Relaxed point defects in TeZr2N8Ti6 (Cmmm)

Each is one defect in a periodic cell, named by the atoms that it adds and removes. Nearby atoms may have rearranged, and its site needn't be the most stable one. Unless it was free, the lattice is the bulk crystal's, which may come from another functional.

One interstitial He atom (HeN16Te2Ti12Zr4), relaxed in r2SCAN with the lattice free:
35
Lattice="-0.0001 -0.0013 -8.4605 -4.2203 -0.0059 -12.6907 6.3427 12.9125 25.3828" pbc="T T T"
N -2.121 3.282 -12.684
Ti -2.121 3.444 -10.569
Te -0.025 0.026 -8.458
N -2.121 3.282 -8.454
N -0.009 3.296 -6.339
Ti -2.122 3.443 -6.339
Te -0.026 0.026 -4.228
Zr -0.011 2.775 -4.224
N -0.013 5.422 -4.224
Ti -0.015 7.579 -4.227
N -0.009 3.299 -2.109
Ti -0.012 5.478 -2.109
N -0.014 7.561 -2.109
Zr -0.011 2.776 0.007
N -0.013 5.422 0.006
Ti -0.015 7.58 0.008
N 2.098 5.405 2.122
Ti -0.013 5.481 2.122
N -0.014 7.548 2.121
Ti 2.096 7.484 2.121
Ti 2.099 5.386 4.238
N 2.097 7.549 4.236
Zr 2.095 10.164 4.236
N 2.098 5.405 6.352
Ti 2.097 7.484 6.351
N 2.094 9.668 6.351
Ti 2.099 5.387 8.466
N 2.097 7.55 8.467
Zr 2.095 10.165 8.466
Ti 4.206 9.524 10.581
N 2.093 9.668 10.581
N 4.205 9.684 12.695
Ti 4.206 9.52 14.812
He 4.21 11.755 14.81
N 4.205 9.684 16.928
